Relaxed surfaces of ZrTiPd (Amm2)

Miller indices refer to the conventional cell with roughly a = 8.7 Å, b = 5.5 Å, c = 9.2 Å. A slab's termination, or an adsorbate's site, needn't be the most stable one. Unless it was free, the lattice is the bulk crystal's, which may come from another functional.

A (001) slab (8 Pd, 8 Ti and 8 Zr atoms, net moment 4.1 μB), relaxed in RPBE with the first 10 atoms held:
24
Lattice="5.5257 0 0 0 8.7014 0 0 0 23.3352" pbc="T T F"
Ti 0 4.351 9.807
Ti 1.424 0 10.35
Ti 4.102 0 10.35
Pd 0 2.135 11.166
Pd 0 6.567 11.166
Pd 1.418 4.351 12.169
Pd 4.108 4.351 12.169
Zr 2.763 1.656 12.703
Zr 2.763 7.045 12.703
Ti 0 0 12.803
Pd 1.411 4.351 7.7
Pd 4.114 4.351 7.7
Ti 2.763 0 8.035
Zr 0 1.625 8.162
Zr 0 7.077 8.162
Zr 2.763 2.651 9.597
Zr 2.763 6.051 9.597
Zr 0 2.663 14.161
Zr 0 6.038 14.161
Ti 2.763 4.351 14.392
Ti 1.379 0 15.008
Ti 4.147 0 15.008
Pd 2.763 2.194 15.639
Pd 2.763 6.508 15.639

A (001) slab (8 Pd, 8 Ti and 8 Zr atoms, net moment 4 μB), relaxed in RPBE with the first 12 atoms held:
24
Lattice="5.5257 0 0 0 8.7014 0 0 0 23.3352" pbc="T T F"
Pd 1.411 4.351 6.45
Pd 4.114 4.351 6.45
Ti 2.763 0 6.785
Zr 0 1.625 6.912
Zr 0 7.077 6.912
Zr 2.763 2.651 8.347
Zr 2.763 6.051 8.347
Ti 0 4.351 8.557
Ti 1.424 0 9.1
Ti 4.102 0 9.1
Pd 0 2.135 9.916
Pd 0 6.567 9.916
Pd 1.418 4.351 10.893
Pd 4.108 4.351 10.893
Zr 2.763 1.578 11.512
Zr 2.763 7.123 11.512
Ti 0 0 11.662
Zr 0 2.672 12.914
Zr 0 6.029 12.914
Ti 2.763 4.351 13.1
Ti 1.385 0 13.84
Ti 4.141 0 13.84
Pd 2.763 2.227 14.412
Pd 2.763 6.475 14.412

A (001) slab (8 Pd, 8 Ti and 8 Zr atoms, net moment 4.2 μB), relaxed in RPBE with the first 12 atoms held:
24
Lattice="5.5257 0 0 0 8.7014 0 0 0 23.3352" pbc="T T F"
Pd 2.763 2.194 6.446
Pd 2.763 6.508 6.446
Ti 1.379 0 7.077
Ti 4.147 0 7.077
Ti 2.763 4.351 7.693
Zr 0 2.663 7.924
Zr 0 6.038 7.924
Ti 0 0 9.282
Zr 2.763 1.656 9.382
Zr 2.763 7.045 9.382
Pd 1.418 4.351 9.916
Pd 4.108 4.351 9.916
Pd 0 2.117 10.942
Pd 0 6.584 10.942
Ti 1.438 0 11.854
Ti 4.088 0 11.854
Ti 0 4.351 12.241
Zr 2.763 2.657 12.504
Zr 2.763 6.044 12.504
Zr 0 1.646 13.964
Zr 0 7.055 13.964
Ti 2.763 0 14.133
Pd 1.405 4.351 14.385
Pd 4.12 4.351 14.385

A (001) slab with OH added as an adsorbate (1 H, 1 O, 16 Pd, 16 Ti and 16 Zr atoms, net moment 6.5 μB), relaxed in RPBE with the first 24 atoms held:
50
Lattice="5.5257 8.7014 0 -5.5257 8.7014 0 0 0 23.3352" pbc="T T F"
Pd -2.763 6.508 6.446
Pd 2.763 6.508 6.446
Pd -2.763 10.895 6.446
Pd 2.763 10.895 6.446
Ti -4.147 8.701 7.077
Ti -1.379 8.701 7.077
Ti 1.379 8.701 7.077
Ti 4.147 8.701 7.077
Ti -2.763 4.351 7.693
Ti 2.763 4.351 7.693
Zr 0 2.663 7.924
Zr 0 6.038 7.924
Zr 0 11.365 7.924
Zr 0 14.74 7.924
Ti 0 0 9.282
Ti 0 8.701 9.282
Zr -2.763 7.045 9.382
Zr 2.763 7.045 9.382
Zr -2.763 10.358 9.382
Zr 2.763 10.358 9.382
Pd -1.418 4.351 9.916
Pd 1.418 4.351 9.916
Pd -1.418 13.052 9.916
Pd 1.418 13.052 9.916
Pd -0.004 2.113 10.931
Pd -0.004 15.29 10.931
Pd 0.002 6.585 10.968
Pd 0.002 10.818 10.968
Ti -4.084 8.701 11.823
Ti -1.446 8.701 11.836
Ti 4.074 8.701 11.82
Ti 1.405 8.701 11.921
Ti 0.002 4.327 12.231
Ti 0.002 13.076 12.23
Zr 2.771 6.045 12.495
Zr -2.76 6.055 12.513
Zr -2.76 11.348 12.513
Zr 2.771 11.358 12.495
Zr 0.016 1.636 13.955
Zr -0.045 7.044 14.027
Zr -0.045 10.359 14.026
Zr 0.015 15.766 13.955
Ti -2.783 8.702 14.145
Ti 2.875 8.702 14.117
Pd -1.4 4.38 14.375
Pd 1.405 4.442 14.377
Pd -1.4 13.022 14.375
Pd 1.405 12.96 14.376
O -0.993 8.701 15.318
H -0.971 8.701 16.293
